Relaxed surfaces of CsGaSe2 (C2/c)

Miller indices refer to the conventional cell with roughly a = 11.0 Å, b = 11.0 Å, c = 16.7 Å, beta = 99.5°. A slab's termination, or an adsorbate's site, needn't be the most stable one. Unless it was free, the lattice is the bulk crystal's, which may come from another functional.

A (023) slab (24 Cs, 24 Ga and 48 Se atoms), relaxed in r2SCAN+rVV10:
96
Lattice="11.0188 0 0 -2.748 23.4223 0 0 0 29.4698" pbc="T T F"
Se 7.668 0.678 8.311
Cs 8.401 4.142 8.33
Se 4.785 19.997 8.385
Ga 3.923 22.085 8.886
Cs 8.071 14.918 9.242
Se 8.897 11.444 9.305
Se 8.996 7.383 9.368
Ga 9.905 9.449 9.895
Se 1.992 22.158 10.23
Cs 5.123 2.287 10.316
Se 7.667 22.039 10.289
Ga 9.082 0.592 10.388
Se 7.45 18.11 10.397
Ga 6.2 20.176 10.384
Se 10.468 2.481 10.491
Cs 1.818 18.625 10.461
Se 0.8 9.404 11.241
Se 6.317 5.421 11.345
Se 6.13 9.362 11.257
Cs 0.402 12.991 11.339
Ga 7.569 7.484 11.393
Ga 7.471 11.333 11.384
Cs 0.917 5.723 11.479
Se 6.088 13.218 11.475
Cs 1.99 0.378 12.016
Se -0.747 16.192 12.185
Se -0.782 20.189 12.222
Se 7.556 0.589 12.348
Ga -2.129 18.211 12.337
Se 4.723 20.054 12.301
Ga 3.409 22.047 12.255
Cs 4.761 16.413 12.546
Cs 3.537 11.108 12.969
Se 3.512 3.478 13.24
Se 3.525 7.477 13.224
Ga 4.877 5.497 13.328
Se 9.059 7.339 13.29
Ga -0.642 9.325 13.25
Se 9 11.307 13.341
Cs 9.078 3.686 13.523
Cs 7.515 21.833 13.964
Se 2.056 18.154 14.196
Ga 0.576 20.046 14.176
Se 1.949 22.08 14.19
Se 1.971 14.257 14.266
Ga 0.559 16.286 14.261
Se 7.45 18.149 14.251
Cs 7.525 14.46 14.522
Cs 6.269 9.155 14.948
Se 6.344 5.466 15.218
Ga 2.216 7.329 15.209
Se 0.803 9.358 15.203
Se 0.826 1.535 15.28
Ga 2.199 3.569 15.294
Se 0.719 5.461 15.274
Cs 6.278 1.782 15.506
Cs 4.716 19.929 15.947
Se 4.794 12.308 16.129
Ga -2.102 18.118 16.141
Ga 3.416 14.29 16.22
Se -0.751 16.138 16.246
Se 4.735 16.276 16.18
Se -0.737 20.137 16.23
Cs -0.762 12.507 16.501
Cs 9.033 7.202 16.924
Ga 4.904 5.404 17.133
Se 6.238 23.026 17.121
Ga 10.385 1.568 17.215
Se 3.557 3.426 17.248
Se 9.071 3.561 17.169
Se 3.522 7.423 17.285
Cs 0.784 23.237 17.454
Se 7.706 10.397 17.995
Cs 1.857 17.892 17.99
Cs 2.373 10.624 18.13
Ga 6.322 12.282 18.086
Ga 6.224 16.131 18.077
Se 7.477 18.194 18.124
Se 1.975 14.211 18.229
Se 7.664 14.253 18.213
Cs 0.956 4.99 19.009
Se 3.325 21.134 18.979
Ga 7.594 3.439 19.086
Se 6.344 5.505 19.073
Ga 4.712 23.023 19.082
Se 0.783 1.457 19.24
Se 6.126 1.576 19.181
Cs -2.348 21.328 19.153
Ga 3.889 14.166 19.575
Se 4.797 16.232 20.101
Cs 5.723 8.697 20.227
Se 4.897 12.171 20.165
Ga 9.871 1.53 20.584
Se 9.008 3.618 21.085
Cs 5.393 19.473 21.139
Se 6.125 22.937 21.159

A (011) slab (24 Cs, 24 Ga and 48 Se atoms), relaxed in r2SCAN+rVV10:
96
Lattice="11.0188 0 0 2.7614 19.9208 0 0 0 31.4362" pbc="T T F"
Se 3.204 17.743 8.136
Cs 2.85 10.488 8.642
Se 3.462 13.787 9.056
Ga 4.288 15.966 9.099
Se 2.152 7.079 9.288
Cs 5.661 19.731 9.632
Se 8.77 0.013 9.996
Se 2.124 3.13 10.167
Cs 7.266 3.1 10.245
Ga 12.891 18.067 10.212
Ga 1.16 5.228 10.253
Se 6.232 16.207 10.403
Se 11.579 16.081 10.547
Cs 10.564 9.009 10.963
Ga 2.035 14.297 11.004
Se 4.993 9.23 11.055
Ga 3.573 7.404 11.335
Se 11.832 12.229 11.394
Cs 6.399 12.668 11.358
Se 10.233 5.419 11.546
Se 4.922 5.447 11.687
Cs 8.964 18.161 11.795
Ga 3.484 3.6 12.159
Se 3.433 18.42 12.15
Ga 4.841 16.489 12.419
Se 4.747 1.562 12.488
Cs 10.275 1.79 12.643
Se 9.028 14.632 12.749
Se 3.533 14.538 12.884
Cs 7.51 7.504 13.084
Se 2.029 7.726 13.239
Ga 10.378 12.738 13.292
Ga 11.681 5.759 13.56
Se 9.023 10.73 13.65
Cs 3.557 11.029 13.785
Se 7.532 3.918 13.874
Se 2.009 3.85 14.037
Cs 11.739 16.65 14.154
Se 6.303 16.896 14.319
Ga 6.19 1.999 14.435
Ga 7.696 14.917 14.705
Se 7.53 0.015 14.752
Cs 2.012 0.263 14.981
Se 6.189 13.087 15.117
Se 11.839 13.082 15.167
Cs 4.785 5.907 15.335
Se 10.226 6.203 15.428
Ga 7.663 11.279 15.596
Ga 8.879 4.185 15.84
Se 6.316 9.26 16.008
Cs 11.756 9.556 16.101
Se 4.702 2.381 16.269
Se 10.352 2.376 16.319
Cs 3.51 15.201 16.455
Ga 8.846 0.546 16.731
Se 9.012 15.448 16.685
Ga 10.351 13.464 17.001
Se 13 18.488 17.117
Cs 7.564 18.734 17.283
Se 3.514 11.613 17.4
Se 9.009 11.545 17.562
Cs 1.966 4.434 17.652
Se 7.519 4.733 17.787
Ga 4.861 9.704 17.876
Ga 6.163 2.725 18.145
Se 3.494 7.737 18.197
Cs 9.031 7.959 18.352
Se 1.99 0.925 18.552
Se 7.514 0.831 18.687
Cs 6.267 13.673 18.793
Se 11.795 13.901 18.948
Ga 3.443 18.895 19.018
Ga 2.039 11.864 19.277
Se 4.851 16.964 19.286
Cs 10.339 17.223 19.642
Se 11.62 10.016 19.749
Se 6.309 10.044 19.891
Se 4.71 3.235 20.042
Cs 10.142 2.795 20.078
Ga 1.95 8.06 20.101
Ga 3.488 1.166 20.432
Se 11.548 6.233 20.381
Cs 5.977 6.454 20.473
Se 7.724 19.303 20.889
Se 13.071 19.177 21.033
Ga 4.363 10.235 21.183
Cs 9.276 12.363 21.192
Ga 6.412 17.317 21.224
Se 3.399 12.333 21.269
Se 7.771 15.45 21.44
Cs 2.623 15.653 21.804
Se 3.371 8.384 22.148
Ga 3.997 19.418 22.337
Se 2.06 1.676 22.38
Cs 2.673 4.975 22.794
Se 5.081 17.641 23.301

A (101) slab (24 Cs, 24 Ga and 48 Se atoms), relaxed in r2SCAN+rVV10:
96
Lattice="11.0186 0 0 0 21.5714 0 0 0 30.1635" pbc="T T F"
Cs 2.862 1.941 8.377
Cs 2.647 12.726 8.377
Se 3.367 9.277 8.635
Se 2.142 20.063 8.635
Se 3.475 5.249 9.055
Se 2.035 16.034 9.055
Ga 4.391 7.351 9.397
Ga 1.118 18.136 9.397
Cs 10.597 0.234 10.502
Cs 5.931 11.02 10.502
Se 4.96 0.443 10.643
Se 0.549 11.229 10.643
Se 6.309 7.43 10.727
Ga 1.941 9.348 10.718
Se 10.219 18.216 10.727
Ga 3.568 20.133 10.718
Se 0.602 7.37 10.778
Se 4.907 18.156 10.778
Ga 2.055 5.521 11.07
Ga 3.454 16.306 11.07
Se 0.821 3.442 11.23
Se 4.688 14.228 11.23
Cs 6.419 3.779 11.306
Cs 10.109 14.565 11.306
Cs 9.033 9.271 12.374
Cs 7.494 20.057 12.374
Ga 4.87 7.531 12.742
Se 3.478 9.506 12.657
Ga 0.64 18.317 12.742
Se 2.031 20.292 12.657
Se 9.042 5.661 12.857
Se 7.486 16.446 12.857
Se 3.55 5.553 12.962
Se 1.959 16.339 12.962
Ga 10.39 3.708 13.192
Ga 6.138 14.494 13.192
Se 9.029 1.684 13.306
Se 7.499 12.47 13.306
Cs 3.561 1.936 13.551
Cs 1.948 12.722 13.551
Cs 0.751 7.486 14.47
Cs 4.758 18.272 14.47
Se 6.329 7.753 14.659
Se 10.199 18.538 14.659
Ga 7.704 5.721 14.832
Ga 8.824 16.507 14.832
Se 0.837 3.86 15.082
Se 6.217 3.86 15.082
Se 4.672 14.646 15.082
Se 10.311 14.646 15.082
Ga 7.704 1.999 15.331
Ga 8.824 12.785 15.331
Se 10.199 10.754 15.505
Se 6.329 21.539 15.505
Cs 0.751 0.234 15.693
Cs 4.758 11.02 15.693
Cs 3.561 5.784 16.612
Cs 1.948 16.57 16.612
Se 9.029 6.036 16.858
Se 7.499 16.822 16.858
Ga 10.39 4.012 16.972
Ga 6.138 14.798 16.972
Se 3.55 2.167 17.201
Se 1.959 12.953 17.201
Se 9.042 2.06 17.306
Se 7.486 12.846 17.306
Ga 4.87 0.189 17.421
Ga 0.64 10.975 17.421
Se 2.031 9 17.506
Se 3.478 19.786 17.506
Cs 7.494 9.235 17.79
Cs 9.033 20.021 17.79
Cs 6.419 3.941 18.857
Se 0.821 4.278 18.934
Cs 10.109 14.727 18.857
Se 4.688 15.064 18.934
Ga 2.055 2.2 19.094
Ga 3.454 12.986 19.094
Se 6.309 0.29 19.436
Se 0.602 0.35 19.385
Ga 3.568 9.158 19.446
Se 4.907 11.136 19.385
Se 10.219 11.076 19.436
Ga 1.941 19.944 19.446
Se 4.96 7.277 19.521
Se 0.549 18.063 19.521
Cs 10.597 7.486 19.661
Cs 5.931 18.272 19.661
Ga 4.391 0.37 20.767
Ga 1.118 11.155 20.767
Se 3.475 2.472 21.108
Se 2.035 13.257 21.108
Se 2.142 9.229 21.528
Se 3.367 20.015 21.528
Cs 2.862 5.78 21.787
Cs 2.647 16.565 21.787

A (110) slab (16 Cs, 16 Ga and 32 Se atoms), relaxed in r2SCAN+rVV10:
64
Lattice="7.7914 0 0 1.9526 16.7105 0 0 0 31.0104" pbc="T T F"
Se 2.012 10.915 8.18
Se 5.788 10.904 8.18
Cs 5.847 0.07 8.71
Se 3.903 16.697 8.752
Ga 7.793 11.807 8.896
Cs 1.952 4.997 9.692
Cs 5.843 5.138 9.862
Se 3.893 8.018 10.062
Se 7.808 7.978 10.094
Ga 1.946 9.467 10.106
Ga 5.859 9.451 10.103
Cs 3.901 13.366 10.146
Se 7.791 13.542 10.505
Ga 1.95 0.963 10.843
Se 3.952 2.367 11.01
Se 7.74 2.369 11.008
Se 2.033 10.632 12.206
Se 5.768 10.622 12.202
Ga 7.793 11.879 12.35
Se 3.901 16.079 12.714
Cs 7.798 16.436 12.747
Ga 3.879 3.437 13.159
Ga 7.811 3.437 13.157
Se 1.949 4.934 13.334
Se 5.845 4.895 13.412
Cs 3.898 7.973 13.864
Cs 7.797 8.021 13.883
Cs 3.901 12.892 14.297
Se 7.793 13.148 14.409
Ga 1.949 0.636 14.757
Se 3.956 1.926 15.008
Se 7.734 1.926 15.007
Se 2.009 10.232 16.004
Se 5.788 10.233 16.002
Ga 7.794 11.522 16.254
Se 3.903 15.721 16.601
Cs 7.795 15.977 16.713
Cs 1.946 4.138 17.127
Cs 5.845 4.186 17.146
Se 3.898 7.264 17.598
Se 7.794 7.225 17.676
Ga 1.932 8.721 17.854
Ga 5.864 8.722 17.852
Cs 3.898 12.433 18.263
Se 7.795 12.79 18.297
Ga 1.95 0.279 18.66
Se 3.976 1.536 18.809
Se 7.71 1.527 18.804
Se 2.004 9.789 20.002
Se 5.791 9.791 20
Ga 7.793 11.196 20.167
Se 3.905 15.327 20.506
Ga 3.884 2.708 20.907
Ga 7.797 2.692 20.904
Se 5.85 4.14 20.949
Se 1.936 4.18 20.916
Cs 7.795 15.503 20.864
Cs 3.9 7.02 21.148
Cs 7.792 7.162 21.318
Ga 1.95 0.351 22.114
Cs 3.897 12.088 22.301
Se 7.793 12.172 22.259
Se 7.731 1.244 22.83
Se 3.956 1.254 22.83

A (133) slab (32 Cs, 32 Ga and 64 Se atoms), relaxed in r2SCAN+rVV10:
128
Lattice="17.4222 0 0 -0.8646 20.0927 0 0 0 30.5414" pbc="T T F"
Cs 16.006 4.722 8.007
Se 13.788 1.919 8.222
Ga 12.207 3.512 8.802
Se 12.71 5.778 8.868
Cs 10.567 19.488 9.057
Se 12.475 12.611 9.213
Se 10.068 2.868 9.527
Se 11.808 16.543 10.048
Cs 9.164 6.565 10.203
Se 9.684 10.021 10.419
Ga 12.945 14.539 10.352
Cs 7.612 0.377 10.571
Ga 14.568 1.73 10.627
Se 9.003 13.786 10.722
Se 16.32 0.23 10.758
Se 6.531 3.899 10.93
Ga 10.668 12.063 10.863
Cs 6.312 11.353 11.133
Ga 13.543 5.5 11.196
Se 15.345 3.922 11.265
Cs 14.742 11.045 11.409
Ga 9.973 15.776 11.511
Se 8.364 17.602 11.49
Ga 5.022 5.545 11.632
Cs -0.16 17.335 11.588
Se 5.674 7.76 11.677
Ga 10.932 2.816 11.843
Se 14.357 7.646 11.759
Se 12.628 1.116 12.034
Cs 3.961 1.477 12.06
Se 14.514 14.657 12.121
Se 5.616 14.759 12.074
Se 2.93 4.943 12.449
Se 11.656 4.956 12.572
Se 4.797 18.603 12.823
Ga 6.487 16.797 12.881
Se 3.108 11.944 13.047
Cs 13.584 18.168 12.994
Se 11.73 11.978 13.139
Cs 1.982 8.501 13.23
Se 9.112 2.133 13.321
Cs 0.359 2.384 13.3
Ga 7.399 3.848 13.253
Cs 10.894 8.521 13.341
Ga 3.954 14.039 13.659
Ga 12.654 14.106 13.698
Se 2.127 15.668 13.677
Se 10.927 15.758 13.741
Se 17.01 5.82 13.939
Se 8.33 5.925 13.916
Ga 6.513 7.496 14
Ga 15.251 7.46 14.024
Cs 8.205 13.19 14.203
Cs -0.251 13.017 14.298
Se 1.334 19.485 14.323
Ga 3.116 17.71 14.355
Cs 10.064 19.155 14.464
Se 7.295 9.663 14.621
Se 16.053 9.652 14.557
Cs 14.334 3.446 14.701
Ga 3.895 4.823 14.737
Se 5.649 3.114 14.772
Se 16.223 16.62 15.094
Se 7.473 16.733 15.08
Se 4.684 6.95 15.447
Se 13.435 6.837 15.461
Cs 7.438 0.032 15.841
Se 16.123 0.364 15.77
Ga -0.41 18.747 15.805
Se 13.612 13.908 15.92
Se 4.854 13.918 15.985
Cs 10.843 4.415 16.077
Se 2.151 4.085 16.219
Ga 0.369 5.861 16.187
Cs 3.736 10.553 16.244
Cs 12.702 10.38 16.338
Ga 5.656 16.11 16.518
Ga 14.394 16.074 16.541
Se 12.577 17.645 16.625
Se 3.897 17.75 16.602
Se 9.98 7.812 16.8
Ga 8.253 9.464 16.844
Se 1.358 7.902 16.864
Ga 16.953 9.531 16.882
Cs 3.991 1.093 17.242
Se 12.659 1.344 17.221
Cs 10.013 15.049 17.2
Cs 1.503 15.069 17.312
Ga 13.508 19.722 17.288
Se 9.177 11.592 17.403
Cs 7.323 5.403 17.547
Se 0.377 11.626 17.494
Se 16.11 4.967 17.718
Ga 14.42 6.774 17.66
Se 9.251 18.614 17.97
Se 0.555 18.628 18.092
Se 6.393 8.914 18.42
Cs 0.388 2 18.482
Se 9.144 2.361 18.507
Se 15.291 8.811 18.468
Ga 10.84 0.662 18.698
Se 6.55 15.924 18.782
Se 15.233 15.81 18.864
Ga 15.886 18.026 18.909
Cs 3.645 6.235 18.953
Ga 10.934 7.794 19.03
Se 12.543 5.968 19.052
Cs 6.165 12.525 19.133
Ga 7.364 18.07 19.346
Se 5.562 19.648 19.276
Cs 14.595 12.217 19.409
Se 14.377 19.672 19.611
Ga 10.239 11.507 19.678
Se 5.451 3.248 19.783
Se 11.904 9.784 19.819
Ga 7.204 1.747 19.915
Cs 14.159 3.101 19.971
Se 11.224 13.549 20.123
Ga 7.963 9.032 20.189
Cs 11.743 17.006 20.338
Se 9.099 7.027 20.494
Se 11.704 0.61 21.014
Se 8.432 10.959 21.328
Cs 10.34 4.083 21.485
Se 8.198 17.792 21.673
Ga 8.701 20.058 21.739
Se 7.984 1.558 22.32
Cs 4.901 18.848 22.535

A (10-2) slab (24 Cs, 24 Ga and 48 Se atoms), relaxed in r2SCAN+rVV10:
96
Lattice="11.0186 0 0 0 25.4363 0 0 0 27.8093" pbc="T T F"
Se 7.633 8.256 8.229
Se 3.385 20.974 8.229
Se 7.501 4.155 8.453
Se 3.517 16.873 8.453
Cs 6.664 0.67 8.623
Cs 4.354 13.388 8.623
Ga 8.489 6.211 8.886
Ga 2.529 18.929 8.886
Se 4.934 10.271 10.061
Se 6.084 22.989 10.061
Se 10.414 6.247 10.245
Ga 6.205 8.227 10.226
Cs 10.598 9.782 10.201
Se 0.604 18.965 10.245
Ga 4.814 20.946 10.226
Cs 0.421 22.5 10.201
Se 4.75 6.353 10.263
Se 6.268 19.071 10.263
Ga 6.088 4.395 10.516
Ga 4.93 17.113 10.516
Cs 10.002 2.718 10.589
Cs 1.017 15.437 10.589
Se 4.71 2.514 10.746
Se 6.309 15.232 10.746
Se 2.119 12.305 11.688
Se 8.9 25.023 11.688
Ga 3.508 10.315 12.011
Ga 7.511 23.033 12.011
Cs 2.154 4.716 12.073
Se 2.159 8.332 12.098
Se 7.677 8.502 12.138
Cs 7.647 12.151 12.065
Cs 8.865 17.434 12.073
Se 8.86 21.051 12.098
Se 3.342 21.22 12.138
Cs 3.371 24.869 12.065
Ga 8.989 6.512 12.245
Ga 2.03 19.23 12.245
Se 7.605 4.551 12.483
Se 3.413 17.27 12.483
Se 0.586 1.708 13.608
Se 10.432 14.426 13.608
Ga 0.826 12.41 13.766
Ga 10.193 25.128 13.766
Cs 6.12 1.53 13.89
Cs 4.898 6.821 13.919
Se 4.953 10.534 13.905
Se 10.353 10.534 13.905
Cs 4.898 14.248 13.89
Cs 6.12 19.539 13.919
Se 0.665 23.252 13.905
Se 6.066 23.252 13.905
Ga 0.826 8.658 14.043
Ga 10.193 21.376 14.043
Se 10.432 6.643 14.202
Se 0.586 19.361 14.202
Se 3.413 3.799 15.326
Se 7.605 16.517 15.326
Ga 2.03 1.838 15.564
Ga 8.989 14.556 15.564
Se 8.86 0.018 15.711
Cs 8.865 3.635 15.737
Cs 7.647 8.918 15.745
Se 7.677 12.566 15.671
Se 2.159 12.736 15.711
Cs 2.154 16.353 15.737
Cs 3.371 21.636 15.745
Se 3.342 25.284 15.671
Ga 3.508 10.753 15.798
Ga 7.511 23.472 15.798
Se 2.119 8.764 16.122
Se 8.9 21.482 16.122
Se 6.309 5.837 17.063
Se 4.71 18.555 17.063
Cs 1.017 5.632 17.221
Cs 10.002 18.35 17.221
Ga 4.93 3.955 17.294
Ga 6.088 16.673 17.294
Se 6.268 1.997 17.546
Se 4.75 14.716 17.546
Ga 4.814 0.123 17.583
Se 0.604 2.103 17.564
Cs 10.598 11.286 17.608
Ga 6.205 12.841 17.583
Se 10.414 14.821 17.564
Cs 0.421 24.005 17.608
Se 4.934 10.797 17.749
Se 6.084 23.516 17.749
Ga 2.529 2.14 18.923
Ga 8.489 14.858 18.923
Cs 4.354 7.681 19.187
Cs 6.664 20.399 19.187
Se 3.517 4.195 19.357
Se 7.501 16.913 19.357
Se 3.385 0.095 19.581
Se 7.633 12.813 19.581

A (021) slab (16 Cs, 16 Ga and 32 Se atoms), relaxed in r2SCAN+rVV10 with the first 26 atoms held:
64
Lattice="11.0188 0 0 -2.748 17.4866 0 0 0 28.3056" pbc="T T F"
Se 0.781 17.299 12.193
Se 6.122 17.303 12.195
Se 4.825 5.516 12.633
Ga 0.712 9.801 12.585
Cs -0.686 5.816 12.73
Cs 6.197 2.168 12.971
Se 0.691 2.47 13.073
Ga 7.601 15.636 13.072
Se 7.58 8.151 13.419
Se 2.071 8.098 13.579
Ga 2.05 0.624 13.894
Se 6.205 13.825 13.941
Cs 0.695 14.124 14.043
Cs 4.828 10.435 14.263
Ga 6.221 6.448 14.412
Se -0.683 10.734 14.365
Se 3.452 16.46 14.727
Se -2.058 16.407 14.887
Se 7.58 4.602 15.233
Ga 8.94 8.922 15.233
Cs 2.074 4.904 15.335
Cs 8.957 1.256 15.576
Se 3.446 1.556 15.673
Ga 4.811 14.757 15.721
Se -0.6 7.255 16.111
Se 4.742 7.26 16.112
Se 2.243 9.856 8.074
Cs 0.009 12.408 8.981
Se 4.921 12.481 9.188
Se 0.558 0.709 9.456
Ga 1.203 8.419 9.513
Cs 7.344 6.47 10.038
Ga 3.603 10.782 9.953
Se 2.075 6.341 10.09
Cs 3.02 3.061 10.356
Se 8.761 3.337 10.621
Se -0.733 9.037 10.722
Se 4.949 8.993 10.869
Ga -1.139 16.76 10.893
Ga 10.172 1.648 11.315
Cs 3.766 14.9 11.312
Se -1.951 14.615 11.368
Cs 7.509 11.394 11.488
Ga 3.499 7.369 11.796
Se 2.08 11.605 11.777
Se 3.443 12.954 16.528
Ga 2.023 17.19 16.51
Cs -1.986 13.165 16.818
Se 7.474 9.944 16.938
Ga 9.118 5.424 16.99
Cs 1.756 9.658 16.993
Ga 6.662 7.799 17.413
Se 0.574 15.566 17.437
Se 6.256 15.522 17.584
Se -0.49 3.736 17.685
Cs 5.251 4.011 17.95
Se 6.196 0.731 18.215
Cs 0.927 0.602 18.268
Ga 1.92 13.777 18.353
Se 7.713 6.363 18.849
Ga 4.32 16.139 18.793
Se 0.602 12.078 19.118
Cs 5.514 12.15 19.325
Se 3.28 14.703 20.231

A (100) slab (16 Cs, 16 Ga and 32 Se atoms), relaxed in r2SCAN+rVV10 with the first 20 atoms held:
64
Lattice="11.0186 0 0 0 16.8242 0 0 0 28.0436" pbc="T T F"
Ga 8.935 1.793 12.432
Ga 2.083 10.205 12.432
Ga 6.217 4.364 12.859
Ga 4.802 12.777 12.859
Se 10.33 0.138 13.572
Cs 4.824 0.449 13.625
Se 0.688 8.55 13.572
Cs 6.195 8.861 13.625
Se 2.068 2.861 13.939
Se 8.95 11.273 13.939
Se 7.577 2.838 14.105
Se 3.441 11.25 14.105
Cs 10.333 5.25 14.419
Cs 0.685 13.662 14.419
Se 4.821 5.562 14.472
Se 6.198 13.974 14.472
Ga 0.707 1.335 15.185
Ga 10.311 9.747 15.185
Ga 3.426 3.906 15.612
Ga 7.592 12.319 15.612
Cs 9.909 1.082 8.185
Cs 1.109 9.494 8.185
Se 7.614 3.88 8.427
Se 3.405 12.292 8.427
Se 10.499 6.515 9.165
Se 0.52 14.927 9.165
Ga 6.632 2.601 10.056
Ga 9.043 4.997 10.139
Ga 4.386 11.013 10.056
Ga 1.976 13.41 10.139
Se 7.511 0.561 10.853
Se 3.508 8.973 10.853
Cs 1.963 0.715 10.999
Cs 9.056 9.127 10.999
Se 4.738 3.251 11.245
Se 10.392 3.252 11.203
Se 0.626 11.664 11.203
Se 6.281 11.663 11.245
Cs 2.156 5.738 11.509
Cs 8.862 14.15 11.509
Se 7.583 6.027 11.824
Se 3.435 14.439 11.824
Se 8.945 8.084 16.22
Se 2.074 16.496 16.22
Cs 3.353 8.373 16.534
Cs 7.666 16.785 16.534
Se 4.883 2.447 16.841
Se 10.247 2.449 16.799
Se 0.771 10.861 16.799
Se 6.136 10.859 16.841
Cs 7.472 4.984 17.045
Cs 3.546 13.396 17.045
Se 2.002 5.139 17.19
Se 9.017 13.551 17.19
Ga 3.534 0.702 17.905
Ga 7.485 9.114 17.905
Ga 1.123 3.098 17.988
Ga 9.896 11.51 17.988
Se 6.029 7.596 18.879
Se 4.99 16.008 18.879
Se 2.105 1.819 19.617
Se 8.914 10.232 19.617
Cs 4.4 4.617 19.859
Cs 6.619 13.029 19.859
